Relaxed structures: amorphous Zn33Ge30In29Hf8 oxide

A learned potential made each cell by melting and quenching, and DFT then relaxed it at 0 K.

A cell of the glass, with its volume free (Ge12Hf3In12O61Zn13), relaxed in r2SCAN+rVV10:
101
Lattice="10.6774 0 0 0 10.6774 0 0 0 10.6774" pbc="T T T"
O 3.387 7.805 0.035
Ge 1.898 3.409 0.057
In 4.862 1.318 0.269
Zn 6.075 6.893 0.342
O 8.807 8.941 0.403
Ge 10.522 8.537 0.839
O 9.364 1.182 0.988
O 3.515 2.91 1.035
Ge 1.493 0.172 1.086
O 7.685 5.956 1.054
O 3.252 0.097 1.195
O 8.995 3.786 1.238
Ge 3.11 6.479 1.274
In 10.371 5.486 1.405
Zn 4.147 9.167 1.484
O 6.26 3.563 1.639
Zn 7.584 0.528 1.662
O 0.869 3.597 1.657
O 5.892 8.275 1.679
O 4.587 5.623 1.883
Ge 10.184 2.392 1.983
Ge 4.589 3.839 2.122
O 1.651 6.029 2.142
O 1.005 9.298 2.062
O 5.618 0.846 2.288
O 10.015 7.492 2.309
In 7.975 8.074 2.291
O 0.915 1.187 2.46
O 3.364 7.801 2.633
In 7.682 4.664 2.827
O 8.274 10.028 2.969
In 1.345 7.675 3.459
Zn 2.28 2.058 3.586
O 9.472 2.354 3.601
O 9.581 5.217 3.561
In 5.248 7.395 3.617
O 3.952 3.396 3.677
O 7.229 6.697 3.721
Ge 5.015 0.331 3.85
O 3.252 0.43 4.103
In 9.154 0.381 4.448
O 5.396 9.356 4.37
O 6.996 3.804 4.561
Zn 10.55 3.985 4.615
O 1.507 3.184 4.912
O 1.276 6.067 5.027
O 4.23 6.29 4.967
Zn 8.52 6.056 5.118
O 5.862 1.163 5.155
In 2.916 4.681 5.15
O 1.778 8.492 5.333
O 0.205 0.237 5.661
O 9.865 7.559 5.731
O 8.006 9.713 5.725
Ge 7.832 3.219 5.944
In 2.473 10.352 5.955
O 8.766 1.699 6.135
Zn 4.956 2.576 6.12
Zn 6.039 10.135 6.25
O 9.121 4.441 6.286
Ge 0.847 7.197 6.371
Zn 3.975 7.362 6.423
O 7.322 7.041 6.58
Ge 8.522 8.344 6.606
O 3.514 1.358 6.807
O 4.033 4.121 6.773
O 4.229 9.205 6.898
Ge 10.335 1.164 7.075
O 6.608 3.155 7.175
O 0.595 5.78 7.558
O 0.21 2.673 7.694
O 1.335 8.171 7.839
O 1.418 0.327 7.874
O 6.685 10.666 8.001
O 3.668 6.67 8.217
Hf 9.973 4.368 8.288
O 8.998 8.477 8.286
Ge 2.809 1.319 8.413
Zn 7.113 6.558 8.418
O 9.516 0.326 8.48
Zn 6.949 1.817 8.539
Zn 0.191 9.485 8.611
In 4.381 4.506 8.738
In 4.257 8.76 8.934
O 2.885 2.952 9.145
O 8.494 5.414 9.145
In 1.746 6.526 9.207
O 3.884 0.219 9.341
O 8.595 2.891 9.266
O 6.287 8.242 9.391
Hf 7.69 9.719 9.421
O 5.937 5.503 9.659
O 5.778 2.898 9.771
Zn 10.002 1.633 9.891
O 0.52 4.322 9.912
Hf 7.431 4.161 10.437
O 1.275 1.632 10.524
O 2.84 5.171 10.546
O 0.649 9.823 10.46
O 6.764 0.356 10.622
O 0.282 7.051 10.608

A cell of the glass, with its volume free (Ge12Hf3In12O61Zn13), relaxed in r2SCAN+rVV10:
101
Lattice="11.0307 0 0 0 11.0307 0 0 0 11.0307" pbc="T T T"
Zn 8.241 2.95 0.123
Zn 1.222 5.868 0.14
O 2.753 3.044 0.234
O 6.235 6.628 0.212
O 9.698 9.156 0.238
O 10.412 6.445 0.377
O 9.098 0.847 0.508
O 0.639 0.2 0.592
O 3.035 6.214 0.582
Ge 2.097 10.118 0.74
O 9.741 3.475 1.171
Zn 7.975 9.791 1.216
O 1.596 8.591 1.306
O 3.624 10.747 1.374
Ge 6.087 1.531 1.583
O 6.852 3.1 1.561
In 10.707 1.782 1.813
Ge 2.33 3.522 1.82
O 1.007 4.706 1.856
Ge 6.732 6.773 1.883
Zn 10.838 8.472 1.858
Hf 10.079 5.288 2.007
O 8.025 5.645 2.347
O 7.008 0.181 2.389
Zn 3.348 6.404 2.428
O 7.288 8.342 2.419
O 1.71 2.052 2.629
O 4.833 1.96 2.742
O 5.376 6.146 2.797
O 3.424 4.351 2.94
O 9.714 9.681 2.919
In 5.471 4.046 2.953
O 10.459 7.04 3.083
In 3.307 0.687 3.403
O 10.007 1.482 3.687
Zn 8.724 8.237 3.801
O 1.745 10.422 3.834
O 4.803 10.185 4.006
Ge 6.435 10.709 4
O 10.1 4.656 4.109
O 2.525 6.976 4.065
In 10.754 10.716 4.348
Zn 8.184 5.242 4.412
O 6.842 3.881 4.516
Zn 10.404 2.926 4.883
In 2.536 8.856 4.886
O 7.72 9.832 4.878
In 10.939 6.496 5.02
O 6.433 1.128 5.06
O 8.746 6.891 5.23
Zn 3.081 5.716 5.43
O 3.556 1.23 5.577
O 0.474 8.528 5.644
Ge 7.186 2.629 5.71
O 0.967 2.365 5.835
O 4.937 6.077 5.961
O 3.627 3.98 6.126
O 8.845 2.723 6.196
Ge 2.646 2.571 6.319
O 1.302 5.805 6.378
O 3.833 9.139 6.438
O 10.28 10.909 6.351
Zn 5.119 7.768 6.713
Ge 7.872 9.865 6.69
In 5.151 0.744 6.908
O 5.956 2.736 6.989
O 6.753 8.592 7.136
O 7.439 4.972 7.163
O 9.215 8.832 7.171
Ge 10.943 9.332 7.188
In 8.205 6.903 7.316
Hf 5.392 4.741 7.381
O 7.386 0.308 7.465
O 1.392 10.274 7.568
In 0.512 1.166 7.661
O 10.099 5.807 7.766
O 2.443 2.126 8.035
In 9.135 3.983 8.075
Ge 0.931 6.299 8.074
O 2.624 7.113 8.328
In 2.987 9.185 8.349
O 0.202 7.993 8.518
O 10.336 2.42 8.647
O 5.709 6.607 8.563
O 4.63 10.819 8.575
Zn 8.618 1.274 8.683
O 4.21 4.436 8.937
O 10.087 10.81 8.988
O 8.096 7.418 9.349
O 7.815 2.932 9.351
Zn 2.559 3.5 9.436
O 1.249 5.097 9.351
In 3.936 6.31 9.819
Ge 6.439 7.797 9.874
O 4.635 8.407 9.897
Zn 9.874 7.633 9.984
O 2.692 10.192 10.135
Hf 4.816 10.425 10.497
O 6.691 9.448 10.71
Ge 10.162 10.755 10.71
O 5.821 1.03 11.01

A cell of the glass, with its volume free (Ge12Hf4In10O60Zn13), relaxed in r2SCAN+rVV10:
99
Lattice="10.908 0 0 0 10.908 0 0 0 10.908" pbc="T T T"
O 10.211 0.848 0.179
O 1.813 6.164 0.184
Zn 3.522 2.987 0.377
O 7.811 5.476 0.384
O 4.572 1.388 0.533
O 1.422 3.365 0.637
O 8.99 8.118 0.615
In 8.137 1.007 0.978
Ge 6.163 5.868 0.999
O 0.618 8.975 0.974
O 10.507 5.739 1.126
O 3.179 8.996 1.3
O 7.8 2.89 1.421
Ge 1.152 4.953 1.389
O 4.151 6.206 1.381
O 6.357 7.618 1.376
Zn 9.109 4.329 1.605
O 2.303 0.51 1.732
In 0.577 1.764 1.689
Ge 1.697 9.746 2.136
O 3.698 3.224 2.34
Hf 4.148 1.268 2.527
O 5.919 4.848 2.469
In 8.144 8.046 2.501
In 4.73 8.339 2.475
O 8.275 10.542 2.58
O 10.309 3.089 2.696
O 0.258 0.031 2.899
O 1.896 5.308 2.911
O 8.456 6.003 2.89
O 6.068 1.446 3.112
Zn 6.855 3.201 3.076
Hf 3.885 5.072 3.211
O 4.483 10.243 3.373
Ge 9.686 10.411 3.627
O 9.801 8.653 3.719
O 1.861 8.995 3.787
O 6.765 8.711 3.93
O 4.361 6.961 3.988
O 3.111 1.326 4.409
Zn 9.826 2.515 4.513
Ge 8.552 5.508 4.536
In 6.392 10.775 4.491
O 8.193 3.737 4.595
In 0.365 7.786 4.93
O 9.384 0.551 5.011
O 3.976 4.272 5.003
In 3.193 10.07 5.111
O 10.126 5.881 5.189
O 0.725 2.981 5.303
In 5.794 7.489 5.372
O 7.249 6.008 5.606
Ge 2.081 1.948 5.701
O 6.167 1.445 5.878
O 5.224 9.605 5.91
Zn 0.675 4.843 6.048
O 1.574 6.589 6.066
O 1.714 0.368 6.366
Zn 7.338 4.053 6.545
O 10.285 8.775 6.492
Ge 4.043 4.054 6.709
Zn 9.579 10.512 6.8
O 2.77 9.008 6.86
O 8.468 2.442 6.987
O 3.03 2.633 7.066
Ge 7.114 1.279 7.326
O 5.033 7.26 7.33
O 5.608 4.14 7.368
O 7.633 10.471 7.361
O 3.113 5.256 7.604
Hf 2.685 7.252 7.676
O 0.369 4.115 7.86
Zn 10.243 7.65 7.94
In 5.804 9.24 7.916
Zn 2.554 10.633 7.98
O 7.771 5.126 8.233
O 10.382 0.733 8.285
In 9.886 2.739 8.435
Zn 5.979 5.898 8.386
Zn 1.905 4.175 8.834
O 6.614 1.749 8.912
O 1.078 7.551 8.926
O 4.339 10.295 9.016
O 7.138 8.141 9.108
O 9.674 6.562 9.421
O 9.842 9.281 9.505
O 3.596 7.501 9.594
Ge 8.605 5.196 9.735
O 1.647 10.533 9.689
Ge 10.824 10.759 9.757
Zn 5.478 0.71 9.953
O 3.34 4.342 10.01
O 9.468 3.728 10.156
Ge 8.145 8.975 10.237
O 5.444 5.706 10.268
Zn 3.189 9.328 10.347
Ge 3.627 6.041 10.589
O 7.288 10.447 10.711
Hf 0.086 7.394 10.784

A cell of the glass, with its volume free (Ge12Hf3In12O61Zn13), relaxed in r2SCAN+rVV10:
101
Lattice="10.9299 0 0 0 10.9299 0 0 0 10.9299" pbc="T T T"
In 5.709 0.836 0.349
O 1.515 0.186 0.627
In 8.43 2.907 0.652
O 7.048 5.533 0.693
Ge 5.291 5.927 0.749
O 4.569 4.347 0.756
Zn 7.904 9.757 0.843
O 3.935 1.748 0.943
O 1.474 3.196 0.938
Ge 8.379 6.673 1.013
O 4.284 9.846 0.968
O 9.92 9.686 1.125
Zn 3.472 7.909 1.25
In 0.35 4.883 1.445
O 6.617 2.412 1.513
O 7.619 8.069 1.763
Zn 0.065 8.105 1.89
O 9.881 6.509 1.959
O 6.666 10.724 2.047
In 2.238 1.633 2.199
O 4.736 6.777 2.186
O 9.12 1.635 2.328
Zn 5.011 3.29 2.34
O 1.997 7.928 2.507
O 8.868 4.14 2.886
In 10.164 10.924 2.884
In 4.897 10.119 3.052
In 7.189 1.44 3.35
O 2.839 10.582 3.299
O 3.335 3.135 3.392
Zn 10.342 3.033 3.526
O 0.868 4.533 3.468
O 0.683 1.479 3.563
O 0.152 9.272 3.617
O 6.838 6.062 3.658
Ge 1.893 9.168 3.781
O 6.252 3.362 3.921
In 7.554 8.088 3.869
Ge 7.545 4.527 3.962
Zn 4.943 6.675 4.161
O 5.586 8.626 4.247
O 8.583 9.957 4.199
Ge 2.448 4.363 4.261
O 5.48 0.704 4.366
O 3.187 5.886 4.688
O 8.279 1.369 5.198
O 8.492 7.043 5.415
Zn 1.154 1.684 5.518
O 10.445 3.083 5.527
O 2.181 8.83 5.477
O 8.054 4.259 5.74
O 0.416 6.367 5.814
Ge 9.169 10.415 5.826
O 2.078 3.656 5.913
O 10.675 0.358 5.995
O 5.515 6.676 6.104
Zn 2.309 6.986 6.1
In 5.849 0.015 6.202
Ge 8.861 2.689 6.183
Ge 9.95 7.257 6.368
Zn 0.328 4.565 6.465
O 10.177 8.964 6.478
O 2.525 0.806 6.647
Zn 1.034 9.879 6.716
In 7.256 5.916 6.992
O 7.812 10.344 6.971
O 4.793 9.566 7.182
Ge 5.081 7.879 7.342
O 6.435 1.49 7.554
Zn 2.845 3.696 7.682
O 3.427 7.3 7.717
O 9.044 2.196 7.826
O 9.136 6.644 7.844
O 10.735 4.397 8.274
O 6.585 4.474 8.254
O 6.521 7.534 8.335
Ge 2.352 0.787 8.377
Ge 6.008 2.905 8.543
O 0.774 7.124 8.462
O 1.114 10.466 8.622
O 4.274 2.779 8.739
Hf 8.044 0.612 8.816
Zn 8.125 8.36 8.929
O 1.672 2.321 8.951
O 9.234 9.893 9.076
Zn 10.6 2.743 9.208
O 2.703 4.898 9.16
Hf 10.412 5.967 9.446
O 3.618 0.193 9.502
Hf 2.487 6.849 9.495
O 6.948 2.213 9.905
O 9.556 1.41 10.218
O 6.963 10.49 10.213
In 10.767 10.53 10.316
O 8.944 7.175 10.355
In 3.086 3.328 10.539
O 4.356 6.901 10.536
O 2.248 8.65 10.59
O 9.754 4.365 10.898
O 0.987 6.205 10.889
Ge 2.903 10.25 10.872

A cell of the glass, with its volume free (Ge12Hf3In12O62Zn14), relaxed in r2SCAN+rVV10:
103
Lattice="10.9928 0 0 0 10.9928 0 0 0 10.9928" pbc="T T T"
In 7.055 2.755 0.165
O 1.848 3.227 0.262
In 10.888 2.291 0.393
O 1.682 9.031 0.544
O 7.829 9.985 0.508
O 8.785 1.688 0.664
O 3.988 4.641 0.79
O 10.276 4.163 0.928
O 9.093 6.414 0.909
In 4.777 8.325 0.859
Ge 1.741 7.384 1.137
Zn 7.936 7.907 1.095
O 2.743 10.977 1.435
O 10.369 9.563 1.451
Zn 5.8 5.343 1.583
Ge 0.987 10.513 1.614
Ge 2.843 3.678 1.703
Hf 9.015 0.086 1.804
O 5.892 2.143 1.757
O 3.322 7.133 1.827
Ge 9.091 4.989 1.926
O 6.249 7.27 1.94
O 10.958 0.968 2.059
O 7.515 4.205 2.081
O 5.291 9.873 2.17
O 0.553 7.12 2.387
In 4.444 0.736 2.451
O 3.113 2.329 2.78
O 2.035 4.626 2.984
O 8.83 8.308 2.966
Ge 10.597 8.458 3.01
O 5.156 4.767 3.41
O 0.902 9.719 3.373
O 9.753 5.328 3.495
Zn 5.616 8.515 3.49
O 8.784 0.089 3.74
Hf 6.307 3.084 3.674
In 3.448 5.942 3.763
O 5.59 1.226 4.157
O 8.236 2.739 4.193
Zn 1.816 2.779 4.292
O 3.992 7.915 4.345
Zn 6.963 10.986 4.461
In 8.25 7.554 4.81
O 6.816 9.071 4.849
O 10.948 2.786 4.897
O 10.498 7.899 4.866
O 2.629 0.826 5.036
Hf 9.354 4.156 5.034
Zn 1.454 10.344 5.151
In 9.563 1.219 5.376
O 7.87 5.651 5.395
O 1.968 6.227 5.539
O 6.116 3.39 5.744
O 3.053 3.285 5.883
Ge 0.373 6.771 5.914
O 4.421 6.035 6.018
Zn 6.156 5.24 6.145
Ge 3.913 7.8 6.12
O 2.424 8.971 6.233
O 7.749 0.396 6.337
O 10.457 5.368 6.388
O 10.865 10.802 6.42
Ge 3.256 1.605 6.49
O 9.017 2.967 6.846
Zn 6.822 9.662 6.82
O 8.351 8.171 6.901
O 5.124 8.704 7.004
In 2.976 4.948 7.131
Zn 9.787 9.37 7.079
O 4.807 1.169 7.204
In 6.912 2.163 7.178
O 0.268 7.79 7.453
O 1.976 1.5 7.74
Ge 1.871 8.467 7.859
In 10.581 3.842 8.03
O 6.596 5.693 8.047
O 3.09 7.222 7.953
In 8.405 6.656 8.331
In 0.291 0.405 8.557
O 1.6 4.296 8.551
O 4.164 4.59 8.919
Zn 5.008 8.521 8.871
O 1.771 9.834 8.891
O 6.533 10.074 8.853
O 9.476 10.235 8.884
Zn 5.215 0.695 9.114
O 9.668 5.323 9.109
O 6.649 2.024 9.242
O 10.724 2.236 9.302
Zn 2.367 2.512 9.388
Ge 5.592 5.454 9.479
Ge 8.03 9.709 9.754
O 8.051 7.959 9.904
O 3.563 1.063 10.02
O 5.129 7.046 10.104
Zn 2.685 5.028 10.229
O 4.093 9.507 10.289
Ge 2.682 10.583 10.564
O 0.962 0.309 10.728
O 6.564 4.755 10.735
Zn 10.534 5.778 10.729
O 1.387 6.366 10.747

A cell of the glass, with its volume free (Ge12Hf3In12O61Zn13), relaxed in r2SCAN+rVV10:
101
Lattice="10.8888 0 0 0 10.8888 0 0 0 10.8888" pbc="T T T"
O 8.432 1.988 0.041
In 6.658 5.655 0.111
In 7.501 9.226 0.056
O 10.853 0.658 0.382
O 5.284 1.123 0.361
O 2.309 5.721 0.7
Zn 10.2 5.455 0.757
In 10.661 9.476 0.796
Zn 2.451 3.858 1.243
Hf 10.029 2.269 1.253
Zn 4.521 8.177 1.323
O 6.816 3.929 1.377
O 5.097 6.319 1.646
O 10.784 7.205 1.572
O 5.99 9.411 1.558
O 8.746 9.532 1.684
Zn 1.773 7.107 1.909
Zn 5.173 0.255 2.221
O 1.24 2.754 2.333
O 4.022 3.171 2.337
O 9.755 4.217 2.288
O 7.687 6.456 2.283
Ge 5.724 3.379 2.583
O 3.079 8.251 2.66
O 3.177 0.298 2.754
O 0.679 9.508 2.913
O 9.851 1.275 2.96
O 6.397 1.846 3.097
Ge 6.113 6.336 3.067
Zn 10.322 7.941 3.335
In 7.365 9.297 3.317
Zn 8.875 5.527 3.433
Ge 2.381 9.728 3.357
In 2.847 2.106 3.818
In 0.37 4.029 3.811
O 5.856 4.695 3.839
O 5.798 10.48 4.037
O 10.808 6.108 4.239
O 6.125 7.588 4.266
O 8.831 8.349 4.476
Ge 9.574 1.299 4.637
O 2.241 3.909 4.619
O 8.135 0.318 4.818
Ge 6.426 1.068 4.866
O 4.657 1.883 5.136
O 2.685 9.805 5.097
O 10.015 2.905 5.19
O 8.608 5.577 5.407
O 7.169 2.624 5.633
O 10.6 0.272 5.751
In 5.504 3.768 5.761
Ge 10.195 6.323 6.032
O 3.14 6.55 5.973
Zn 9.606 9.449 5.971
O 2.205 1.473 6.149
In 7.274 7.302 6.097
O 0.039 7.969 6.129
Zn 2.182 4.787 6.299
In 2.059 8.298 6.27
Zn 8.627 3.729 6.391
O 6.059 0.306 6.619
O 6.127 5.594 6.565
O 0.32 5.069 6.728
In 3.993 0.62 6.833
O 7.951 9.103 6.904
Ge 0.812 0.904 7.043
O 3.981 4.354 6.991
Ge 4.532 6.254 7.05
O 5.321 7.918 7.096
O 9.041 6.745 7.569
Ge 7.301 10.517 7.699
O 1.164 10.252 7.831
O 8.659 0.636 7.922
O 9.01 3.753 8.221
O 0.43 2.036 8.33
O 2.414 8.045 8.252
O 3.856 10.081 8.404
O 4.346 1.865 8.555
In 0.063 4.259 8.717
O 2.102 4.869 8.821
O 4.262 6.304 8.852
Hf 5.018 8.404 9.021
Zn 8.914 2.07 9.078
In 3.983 3.982 9.071
Ge 2.214 9.643 9.203
O 6.473 9.983 9.183
Ge 9.41 7.05 9.288
O 0.149 6.351 9.495
O 5.871 4.077 9.826
Hf 2.201 6.677 9.793
O 9.285 8.685 9.912
Ge 3.929 1.265 10.171
Zn 1.142 1.75 10.187
O 6.46 7.554 10.158
O 2.521 0.196 10.31
O 8.688 5.873 10.421
O 1.215 8.714 10.376
O 3.659 8.21 10.488
O 2.934 2.736 10.556
Zn 6.632 2.57 10.79
O 0.059 3.557 10.754
